Relaxed point defects in Be3ZnSe4 (Pmn21)

Each is one defect in a periodic cell, named by the atoms that it adds and removes. Nearby atoms may have rearranged, and its site needn't be the most stable one. Unless it was free, the lattice is the bulk crystal's, which may come from another functional.

Li in place of one Be atom (Be23LiSe32Zn8, charge -1), relaxed in r2SCAN+rVV10:
64
Lattice="7.4353 6.4279 -6.1263 7.4353 -6.4279 -6.1263 -7.4353 6.4279 -6.1263" pbc="T T T"
Se 7.438 5.403 -15.941
Be 5.591 4.274 -15.317
Be 9.292 4.273 -15.33
Zn 3.728 7.493 -15.3
Se 7.471 1.237 -13.083
Se 5.459 4.217 -13.08
Se 9.409 4.232 -13.086
Se 1.972 4.369 -13.139
Se 1.978 10.675 -13.077
Se 3.864 0.948 -12.905
Se 11.12 1.038 -12.879
Se 3.731 7.492 -12.875
Li 1.881 2.14 -12.282
Be 5.595 2.129 -12.271
Be 9.303 2.167 -12.255
Be 3.704 5.336 -12.27
Be 1.863 8.607 -12.268
Zn 7.425 5.345 -12.245
Zn 0.018 5.386 -12.249
Se 3.723 -1.219 -10.008
Se 11.17 -1.208 -10.022
Se -1.743 2.189 -10.025
Se 5.677 2.202 -10.022
Se 9.185 2.198 -10.012
Se 3.708 5.203 -10.011
Se -1.746 8.639 -10.023
Se 1.754 8.632 -10.026
Se 1.739 2.205 -9.896
Se 7.42 -1.018 -9.826
Se 0 5.399 -9.812
Se 7.432 5.378 -9.828
Be 5.576 -2.155 -9.188
Be 9.293 -2.115 -9.191
Zn 3.697 1.071 -9.17
Be 7.421 1.129 -9.187
Be 1.848 4.247 -9.151
Be -1.848 4.253 -9.203
Be 5.573 4.265 -9.195
Be 9.288 4.266 -9.189
Zn -3.702 7.479 -9.157
Zn 3.718 7.479 -9.182
Be 0.002 7.551 -9.197
Be 0.016 1.13 -9.14
Se 7.297 -5.246 -7.003
Se 5.471 -2.191 -6.951
Se -1.935 4.191 -6.964
Se 5.452 4.215 -6.954
Se 0.002 1.201 -6.903
Se 7.425 1.248 -6.95
Se 1.962 4.239 -6.914
Se 3.72 1.024 -6.734
Be 5.543 -4.283 -6.152
Be 3.724 -1.12 -6.118
Be -1.853 2.154 -6.126
Be 1.867 2.158 -6.094
Be 5.564 2.162 -6.129
Be -3.66 5.295 -6.137
Be 3.718 5.319 -6.123
Zn -0.011 5.39 -6.121
Zn 7.421 5.39 -6.128
Se 3.718 -1.234 -3.883
Se -1.764 2.209 -3.901
Se 1.748 2.201 -3.855
Be -0.04 1.103 -3.059
